Relaxed point defects in MgCdSn2P4 (I-4)

Each is one defect in a periodic cell, named by the atoms that it adds and removes. Nearby atoms may have rearranged, and its site needn't be the most stable one. Unless it was free, the lattice is the bulk crystal's, which may come from another functional.

One Cd vacancy (Cd7Mg8P32Sn16, net moment 1.6 μB), relaxed in r2SCAN+rVV10:
63
Lattice="-11.7965 0 0 0 -11.7965 0 17.6947 17.6947 11.4964" pbc="T T T"
Sn -2.937 -2.955 0
Sn -8.859 -2.943 0
Sn -8.891 -8.876 0.066
Sn -2.906 -8.819 0.066
Mg -0.019 -5.972 0.087
Mg 0.019 0.073 0.087
P -7.403 -7.35 1.415
P -4.383 -4.45 1.421
P 1.506 -4.442 1.423
P -1.506 -1.456 1.423
P -7.413 -1.448 1.421
P -4.394 1.452 1.415
P -1.405 -7.498 1.611
P 1.405 1.6 1.611
Sn -2.915 -5.926 2.861
Sn 2.921 -5.932 2.887
Cd -5.898 -2.949 2.874
Cd 0 -2.949 2.881
Sn -2.921 0.034 2.887
Sn 2.915 0.028 2.861
Cd -5.898 2.949 2.868
P -1.349 1.544 4.137
P 1.349 4.354 4.137
P -1.497 -4.453 4.333
P 4.397 -4.464 4.328
P -4.397 -1.434 4.328
P 1.497 -1.445 4.333
P 4.405 1.443 4.325
P -4.405 4.455 4.325
Sn -0.029 0.043 5.682
Sn 5.904 0.012 5.749
Mg -2.876 2.93 5.662
Mg 2.876 2.968 5.662
Sn 0.029 5.855 5.682
Sn 5.892 5.886 5.749
Mg 2.946 8.846 5.758
Mg 8.85 8.848 5.758
P 1.44 1.49 7.149
P 7.376 1.511 7.15
P 4.421 4.388 7.15
P 10.356 4.409 7.149
P 1.437 7.366 7.161
P 7.332 7.385 7.172
P 4.464 10.31 7.172
P 10.36 10.329 7.161
Sn 5.898 2.949 8.622
Sn 11.796 2.949 8.606
Cd 2.956 5.903 8.63
Cd 8.852 5.892 8.614
Sn 5.898 8.847 8.639
Sn 11.796 8.847 8.622
Cd 2.945 11.803 8.614
Cd 8.841 11.792 8.63
P 7.337 4.427 10.095
P 13.259 4.383 10.072
P 4.439 7.407 10.095
P 10.315 7.411 10.083
P 7.358 10.288 10.095
P 13.278 10.284 10.083
P 4.46 13.268 10.095
P 10.334 13.311 10.072
Mg 11.796 5.901 11.486
Mg 11.797 11.794 11.486
